Relaxed surfaces of B3N3H2C2 (R3m)

Miller indices refer to the conventional cell with roughly a = 2.5 Å, c = 43.2 Å. A slab's termination, or an adsorbate's site, needn't be the most stable one. Unless it was free, the lattice is the bulk crystal's, which may come from another functional.

A (0001) slab (3 B, 2 C, 2 H and 3 N atoms), relaxed in r2SCAN+rVV10 with the first 2 atoms held:
10
Lattice="2.5053 0 0 -1.2526 2.1696 0 0 0 25.0013" pbc="T T F"
B 0 0 13.105
N 0 1.446 13.105
B 0 0 6.589
N 0 1.446 6.588
N 1.253 0.723 9.847
B 0 1.446 9.847
H 1.253 0.723 15.742
C 1.253 0.723 16.846
C 0 0 17.308
H 0 0 18.412

A (11-20) slab (33 B, 22 C, 22 H and 33 N atoms), relaxed in r2SCAN+rVV10:
110
Lattice="4.3392 0 0 1.4464 14.438 0 0 0 25.7063" pbc="T T F"
N 2.897 3.166 6.529
N 4.333 11.268 6.53
N 1.674 14.425 6.529
H 4.423 5.833 6.721
C 4.403 6.926 6.718
C 1.249 7.566 6.725
H 1.213 8.658 6.763
B 1.65 3.173 6.885
B 3.086 11.252 6.884
B 4.763 14.424 6.88
H 2.13 5.88 7.712
H 3.528 8.588 7.749
B 3.569 3.207 7.785
C 2.134 6.977 7.753
C 3.518 7.49 7.759
B 5.005 11.21 7.785
B 2.339 14.427 7.786
N 0.683 3.212 7.863
N 2.119 11.201 7.862
N 3.793 14.427 7.86
H 4.237 5.906 9.042
B 1.424 3.24 9.127
N 2.868 3.24 9.092
C 4.269 7.009 9.061
C 1.384 7.428 9.064
H 1.413 8.532 9.066
B 2.86 11.169 9.126
N 4.304 11.171 9.091
N 1.634 14.426 9.092
B 4.529 14.426 9.127
B 3.585 3.254 10.346
H 2.117 5.864 10.33
C 2.107 6.967 10.326
C 3.547 7.451 10.329
H 3.534 8.555 10.347
B 5.021 11.152 10.345
B 2.348 14.424 10.346
N 0.692 3.257 10.361
N 2.129 11.15 10.36
N 3.794 14.425 10.36
B 1.418 3.26 11.607
N 2.864 3.26 11.601
H 4.268 5.872 11.579
C 4.273 6.976 11.588
C 1.381 7.432 11.589
H 1.384 8.536 11.586
B 2.854 11.144 11.607
N 4.3 11.144 11.601
N 1.624 14.423 11.601
B 4.519 14.423 11.607
N 0.694 3.262 12.853
B 3.587 3.261 12.853
H 2.102 5.867 12.853
C 2.103 6.971 12.853
C 3.551 7.433 12.853
H 3.551 8.537 12.853
N 2.13 11.142 12.853
B 5.023 11.142 12.853
B 2.347 14.422 12.853
N 3.793 14.422 12.853
B 1.418 3.26 14.099
N 2.864 3.26 14.105
H 4.268 5.872 14.128
C 4.273 6.976 14.119
C 1.381 7.432 14.117
H 1.384 8.536 14.12
B 2.854 11.144 14.1
N 4.3 11.144 14.106
N 1.624 14.423 14.105
B 4.519 14.423 14.099
N 0.692 3.257 15.345
N 2.129 11.15 15.346
N 3.794 14.425 15.346
B 3.585 3.254 15.361
H 2.117 5.864 15.376
C 2.107 6.967 15.38
C 3.547 7.451 15.377
H 3.534 8.555 15.359
B 5.021 11.152 15.361
B 2.348 14.424 15.36
B 1.424 3.24 16.579
N 2.868 3.24 16.615
C 4.269 7.009 16.646
C 1.384 7.428 16.642
H 1.413 8.532 16.641
B 2.86 11.169 16.58
N 4.304 11.171 16.615
N 1.634 14.426 16.614
B 4.529 14.426 16.58
H 4.237 5.906 16.665
N 0.683 3.212 17.844
N 2.119 11.201 17.844
N 3.793 14.427 17.846
B 3.569 3.207 17.921
C 3.518 7.49 17.947
B 5.005 11.21 17.921
B 2.339 14.427 17.921
H 2.13 5.88 17.994
C 2.134 6.977 17.953
H 3.528 8.588 17.957
B 1.65 3.173 18.822
B 3.086 11.252 18.822
B 4.763 14.424 18.826
H 1.213 8.658 18.943
H 4.423 5.833 18.985
C 4.403 6.926 18.988
C 1.249 7.566 18.981
N 2.897 3.166 19.177
N 4.333 11.268 19.176
N 1.674 14.425 19.177

A (11-26) slab (33 B, 22 C, 22 H and 33 N atoms), relaxed in r2SCAN+rVV10 with the first 38 atoms held:
110
Lattice="4.3392 0 0 1.4464 14.6538 0 0 0 26.5673" pbc="T T F"
H 4.339 4.089 11.07
C 4.339 5.177 11.259
C 1.446 5.632 11.338
B 2.17 12.722 11.297
N 3.616 12.722 11.297
H 1.446 6.72 11.527
N 0.723 1.278 11.854
B 3.616 1.278 11.854
B 2.893 9.298 11.974
N 4.339 9.299 11.974
H 2.17 3.875 12.304
C 2.17 4.963 12.493
N 1.446 12.508 12.531
B 4.339 12.508 12.531
C 3.616 5.418 12.572
H 3.616 6.506 12.761
B 1.446 1.064 13.088
N 2.893 1.063 13.088
N 2.17 9.084 13.208
B 5.062 9.084 13.208
H 4.339 3.661 13.539
C 4.339 4.749 13.727
C 1.446 5.204 13.806
B 2.17 12.294 13.765
N 3.616 12.294 13.765
H 1.446 6.292 13.995
N 0.723 0.849 14.322
B 3.616 0.849 14.322
B 2.893 8.87 14.443
N 4.339 8.87 14.443
H 2.17 3.446 14.773
C 2.17 4.535 14.962
C 3.616 4.989 15.04
N 1.446 12.08 14.999
B 4.339 12.08 14.999
H 3.616 6.078 15.229
B 1.446 0.635 15.556
N 2.893 0.635 15.556
H 1.642 6.352 6.716
N 0.765 2.228 6.866
N 4.366 10.157 6.972
B 3.862 2.116 7.217
H 2.131 4.762 7.317
B 3.121 10.091 7.328
H 3.828 7.317 7.424
C 2.188 5.842 7.515
N 1.493 13.351 7.523
C 3.561 6.295 7.687
B 4.586 13.263 7.873
B 1.431 1.954 8.094
N 2.886 1.917 8.166
B 5.038 9.933 8.21
N 2.151 9.915 8.285
H 4.308 4.527 8.574
C 4.336 5.619 8.734
B 2.159 13.145 8.767
N 3.612 13.121 8.834
C 1.433 6.082 8.856
H 1.423 7.166 9.046
N 0.73 1.71 9.38
B 3.625 1.697 9.412
B 2.895 9.702 9.531
N 4.339 9.716 9.498
H 2.163 4.316 9.809
C 2.163 5.402 10.006
C 3.612 5.856 10.101
N 1.456 12.932 10.054
B 4.352 12.922 10.086
H 3.617 6.942 10.287
B 1.444 1.491 10.615
N 2.891 1.485 10.626
N 2.164 9.504 10.748
B 5.058 9.507 10.735
N 2.165 8.647 15.666
B 5.058 8.645 15.679
H 4.345 3.224 15.978
C 4.34 4.305 16.2
B 2.169 11.867 16.24
N 3.615 11.868 16.225
C 1.448 4.763 16.286
H 1.449 5.848 16.488
N 0.734 0.422 16.796
B 3.629 0.431 16.77
B 2.896 8.42 16.879
N 4.34 8.417 16.912
H 2.142 2.984 17.241
C 2.161 4.068 17.446
B 4.351 11.645 17.44
C 3.616 4.485 17.533
N 1.455 11.645 17.473
H 3.659 5.546 17.823
N 2.89 0.234 18.018
B 1.437 0.219 18.09
N 2.153 8.184 18.12
B 5.04 8.178 18.198
H 4.505 2.651 18.26
C 4.364 3.673 18.643
N 3.613 11.399 18.68
C 1.418 4.287 18.758
B 2.159 11.395 18.759
H 1.29 5.366 18.94
B 3.86 0.096 18.985
B 3.12 8.016 19.084
N 0.768 0.008 19.327
N 4.367 7.948 19.432
B 4.585 11.189 19.633
C 3.507 3.581 19.825
C 2.221 3.73 19.936
N 1.491 11.114 19.983
H 1.605 3.538 20.824

A (11-23) slab (33 B, 22 C, 22 H and 33 N atoms), relaxed in r2SCAN+rVV10 with the first 38 atoms held:
110
Lattice="4.3392 0 0 -0.7232 14.4923 0 0 0 26.6795" pbc="T T F"
B 2.17 14.055 11.072
N 3.616 14.055 11.072
B 1.446 2.808 11.354
N 2.893 2.808 11.354
H 0 5.434 11.582
C 0 6.534 11.677
C 1.446 6.994 11.717
H 1.446 8.094 11.813
N 0 10.702 12.039
B 2.893 10.701 12.039
B 0 13.947 12.32
N 1.446 13.947 12.32
N 0.723 2.699 12.602
B 3.616 2.699 12.602
H 2.17 5.326 12.83
C 2.17 6.426 12.925
C 3.616 6.886 12.965
H 3.616 7.986 13.061
B 0.723 10.593 13.287
N 2.17 10.593 13.287
B 2.17 13.838 13.568
N 3.616 13.838 13.568
B 1.446 2.591 13.85
N 2.893 2.591 13.85
H 0 5.217 14.078
C 0 6.318 14.173
C 1.446 6.777 14.213
H 1.446 7.878 14.308
N 0 10.485 14.535
B 2.893 10.485 14.535
B 0 13.73 14.816
N 1.446 13.73 14.816
N 0.723 2.483 15.098
B 3.616 2.483 15.098
H 2.17 5.109 15.326
C 2.17 6.209 15.421
C 3.616 6.669 15.461
H 3.616 7.77 15.556
H 0.166 5.766 6.749
C 0.132 6.856 6.819
C 1.315 7.498 6.873
H 1.28 8.584 6.991
N 0.027 11.204 6.99
B 3.121 11.158 7.343
N 1.505 14.383 7.263
N 0.757 3.079 7.54
B 0.256 14.348 7.613
H 2.187 5.74 7.732
B 3.85 3.053 7.896
C 2.2 6.831 7.854
C 3.584 7.342 7.898
H 3.593 8.438 7.968
B 0.7 11.059 8.237
N 2.153 11.046 8.314
B 2.167 14.273 8.516
N 3.621 14.266 8.586
B 1.429 2.999 8.796
N 2.882 3.002 8.869
H -0.031 5.669 9.057
C -0.004 6.768 9.16
C 1.45 7.187 9.195
H 1.478 8.287 9.278
N 0 10.926 9.538
B 2.896 10.921 9.571
B 0.016 14.159 9.848
N 1.46 14.162 9.818
N 0.729 2.908 10.099
B 3.625 2.907 10.129
H 2.179 5.533 10.338
C 2.171 6.633 10.418
C 3.614 7.109 10.459
H 3.605 8.208 10.565
B 0.719 10.81 10.786
N 2.165 10.808 10.8
B 0.719 10.379 15.787
N 2.165 10.378 15.774
B 2.172 13.623 16.067
N 3.618 13.623 16.056
N 2.888 2.375 16.336
B 1.442 2.37 16.35
H -0.026 5.015 16.603
C -0.003 6.115 16.686
C 1.449 6.545 16.723
H 1.471 7.642 16.832
N 0 10.28 17.037
B 2.895 10.281 17.003
B 0.017 13.519 17.284
N 1.461 13.515 17.318
N 0.724 2.252 17.598
B 3.619 2.264 17.566
H 2.192 4.867 17.904
C 2.2 5.963 17.981
C 3.585 6.471 18.025
H 3.595 7.563 18.142
B 0.7 10.186 18.341
N 2.153 10.187 18.264
N 3.622 13.409 18.546
B 2.167 13.403 18.62
N 2.877 2.153 18.823
B 1.424 2.133 18.902
H 0.165 4.723 18.878
C 0.13 5.808 19.008
C 1.316 6.445 19.063
H 1.284 7.535 19.145
B 3.121 10.129 19.239
B 0.256 13.326 19.519
N 0.028 10.104 19.595
B 3.845 2.048 19.795
N 1.505 13.291 19.871
N 0.752 1.996 20.148
